Relaxed structures: Fm-3m Al(100) on R-3m B6O(10-11)

6 cells of Al(100) on 2 of B6O(10-11), with [011] along [1-210]; the film is strained by +3.6% and −4.5% in the plane and +0.7% along its normal. The learned potential PET-MAD placed the film on the substrate, for up to three pairs of terminations. DFT then relaxed up to 6 Å on each side of the interface, with the rest of the substrate held and the rest of the film rigid, and the same atoms of each slab alone.

The interface (Al36B96O16), relaxed in r2SCAN+rVV10:
148
Lattice="-2.8132 4.5773 0 -7.4477 -4.5773 0 0 0 43.2" pbc="T T F"
O -9.608 0.4 7.614
O -4.478 0.4 7.614
B -7.518 -1.468 7.926
B -2.387 -1.468 7.926
B -6.569 2.268 7.919
B -1.438 2.268 7.919
B -7.421 -3.157 8.332
B -8.981 -0.62 8.332
B -3.85 -0.62 8.332
B -5.104 1.421 8.332
B -6.461 -1.87 9.218
B -4.801 -1.899 9.229
B -7.401 -0.343 9.218
B -2.271 -0.343 9.218
B -6.676 1.151 9.229
B -1.545 1.151 9.229
B -4.144 2.707 9.218
B -2.483 2.679 9.229
B -7.471 -3.1 10.103
B -8.954 -0.689 10.103
B -3.823 -0.689 10.103
B -5.154 1.477 10.103
B -7.457 -1.43 10.623
B -2.327 -1.43 10.623
B -3.848 -2.364 10.659
B -1.53 2.213 10.659
O -9.581 0.417 10.87
O -4.45 0.417 10.87
O -6.816 -1.036 11.912
O -1.685 -1.036 11.912
B -6.129 -3.767 12.147
B -4.589 -2.821 12.106
B -3.811 0.811 12.147
B -2.272 1.757 12.106
B -6.107 -2.096 12.68
B -7.442 0.076 12.68
B -2.311 0.076 12.68
B -3.789 2.481 12.68
B -4.589 -1.776 13.547
B -6.47 1.285 13.547
B -1.34 1.285 13.547
B -2.272 2.801 13.547
B -7.1 -3.319 13.566
B -8.981 -0.258 13.566
B -3.85 -0.258 13.566
B -4.782 1.258 13.566
B -6.129 -2.11 14.434
B -7.463 0.062 14.434
B -2.333 0.062 14.434
B -3.811 2.468 14.434
B -6.168 -3.791 15.008
B -4.628 -2.845 14.966
B -3.85 0.787 15.008
B -2.311 1.733 14.966
O -6.754 -0.998 15.202
O -1.624 -0.998 15.202
O -4.003 -2.46 16.262
O -1.685 2.117 16.262
B -6.906 -4.245 16.456
B -6.129 -0.613 16.497
B -0.998 -0.613 16.497
B -4.589 0.333 16.456
B -4.628 -1.348 17.03
B -6.107 1.057 17.03
B -0.976 1.057 17.03
B -2.311 3.229 17.03
B -6.906 -3.2 17.897
B -6.168 -1.682 17.916
B -7.1 -0.166 17.916
B -1.969 -0.166 17.916
B -8.788 -0.139 17.897
B -3.657 -0.139 17.897
B -4.589 1.377 17.897
B -3.85 2.895 17.916
B -4.65 -1.362 18.784
B -6.129 1.044 18.784
B -0.998 1.044 18.784
B -2.333 3.215 18.784
B -6.945 -4.269 19.316
B -4.628 0.309 19.316
B -6.168 -0.638 19.358
B -1.037 -0.638 19.358
O -3.941 -2.422 19.552
O -1.624 2.155 19.552
O -6.316 -3.882 20.612
O -3.999 0.695 20.606
B -8.449 -2.039 20.845
B -3.32 -2.04 20.845
B -6.906 -1.091 20.814
B -1.779 -1.093 20.799
B -6.948 -2.776 21.378
B -8.427 -0.367 21.379
B -3.297 -0.366 21.371
B -4.63 1.802 21.371
B -1.771 -0.05 22.238
B -3.658 3.019 22.238
B -5.978 -1.57 22.266
B -4.29 -1.589 22.269
B -6.913 -0.047 22.267
B -6.17 1.469 22.269
B -1.041 1.466 22.258
B -1.976 2.988 22.258
B -6.961 -2.796 23.129
B -8.451 -0.369 23.13
B -3.298 -0.363 23.12
B -4.627 1.799 23.12
B -8.498 -2.069 23.694
B -3.318 -2.039 23.678
B -6.925 -1.103 23.719
B -1.803 -1.108 23.663
O -6.309 -3.877 23.88
O -3.896 0.76 23.903
Al -2.691 1.5 25.268
Al -5.63 -0.307 25.448
Al -6.398 -3.932 25.741
Al -3.945 -2.425 25.689
Al -1.369 -0.841 25.727
Al -7.889 -1.695 25.786
Al -3.414 -0.479 27.446
Al -4.782 1.748 27.446
Al -5.868 -2.019 27.572
Al -7.265 0.254 27.572
Al -0.956 1.009 27.58
Al -2.345 3.269 27.58
Al -6.431 -3.952 29.482
Al -3.92 -2.409 29.486
Al -1.491 -0.916 29.493
Al -5.329 -0.122 29.52
Al -2.871 1.389 29.522
Al -7.821 -1.653 29.554
Al -5.885 -2.04 31.524
Al -3.402 -0.514 31.524
Al -7.292 0.248 31.524
Al -0.92 1.011 31.524
Al -4.809 1.774 31.524
Al -2.326 3.3 31.524
Al -7.83 -1.66 33.545
Al -5.348 -0.135 33.545
Al -9.237 0.628 33.545
Al -2.865 1.391 33.545
Al -6.754 2.154 33.545
Al -4.272 3.68 33.545
Al -5.887 -2.041 35.581
Al -3.404 -0.516 35.581
Al -7.293 0.247 35.581
Al -0.922 1.01 35.581
Al -4.811 1.773 35.581
Al -2.328 3.299 35.581

The strained slab of Fm-3m Al(100) alone (Al36), relaxed in r2SCAN+rVV10:
36
Lattice="-2.8132 4.5773 0 -7.4477 -4.5773 0 0 0 24" pbc="T T F"
Al -7.822 -1.656 7.01
Al -5.34 -0.13 7.01
Al -9.229 0.633 7.01
Al -2.857 1.396 7.01
Al -6.746 2.159 7.01
Al -4.264 3.684 7.01
Al -5.878 -2.038 8.996
Al -3.395 -0.512 8.996
Al -7.285 0.251 8.996
Al -0.913 1.014 8.996
Al -4.802 1.777 8.996
Al -2.319 3.303 8.996
Al -7.822 -1.656 10.972
Al -5.34 -0.13 10.972
Al -9.229 0.633 10.972
Al -2.857 1.396 10.972
Al -6.746 2.159 10.972
Al -4.264 3.684 10.972
Al -5.878 -2.037 13.011
Al -3.395 -0.512 13.011
Al -7.284 0.251 13.011
Al -0.913 1.014 13.011
Al -4.802 1.777 13.011
Al -2.319 3.303 13.011
Al -7.823 -1.657 15.032
Al -5.34 -0.132 15.032
Al -9.229 0.631 15.032
Al -2.858 1.394 15.032
Al -6.747 2.157 15.032
Al -4.264 3.683 15.032
Al -5.88 -2.038 17.068
Al -3.397 -0.513 17.068
Al -7.286 0.25 17.068
Al -0.915 1.013 17.068
Al -4.804 1.776 17.068
Al -2.321 3.302 17.068
